Crystal record: Y3AuZn2Ga3 (P-62m)

This crystal was derived from Y3NiZn2Al3 (P-62m; itself a constructed crystal) by replacing Ni by Au, then replacing Al by Ga.

The geometry is from r2SCAN (VASP, 450 eV cutoff) under symmetry constraints. Single-point runs followed with LDA (GPAW). Values from PBEsol (VASP) and the machine-learned potential MACE-MPA-0 follow a separate relaxation.

Computing times, on virtual CPUs of a shared Intel Xeon server
Method | k-points | One run
r2SCAN (VASP) | 5×5×8 | not given
PBEsol (VASP) | 5×5×8 | not given
LDA (GPAW) | 5×5×8 | 1.7 min on 2 CPUs
MACE-MPA-0 | n/a | under 1 s on 1 CPU
One run is the wall time to compute the 9-atom cell from scratch, at fixed geometry with those k-points, plus any analysis of its bands, orbitals and charges, which differs between methods.

The density of states is a broadened average over interpolated bands, and can be 20% or more from the value at the Fermi level itself.

The crystal is hexagonal (P-62m). Its primitive cell in fractional coordinates:
a, b, c = 6.999, 6.999, 4.238 Å; α, β, γ = 90°, 90°, 120°
Ga 0.7479 0 0.5
Ga 0.2521 0.2521 0.5
Ga 0 0.7479 0.5
Au 0 0 0
Zn 0.3333 0.6667 0.5
Zn 0.6667 0.3333 0.5
Y 0.4188 0 0
Y 0.5812 0.5812 0
Y 0 0.4188 0

Method | Formation energy (eV/atom) | Volume per atom (Å³) | Bulk modulus (GPa) | Density of states within 0.4 eV of E_F (states/eV per atom)
r2SCAN | −0.665 | 19.98 | n/a | 0.41
PBEsol | −0.633 | 19.42 | n/a | 0.46
MACE-MPA-0 | −0.604 | 20.53 | 80 | n/a
LDA | n/a | n/a | n/a | 0.47

It has no band gap in r2SCAN.

At 0 K, MACE-MPA-0 finds no imaginary vibration in a supercell of 18 atoms.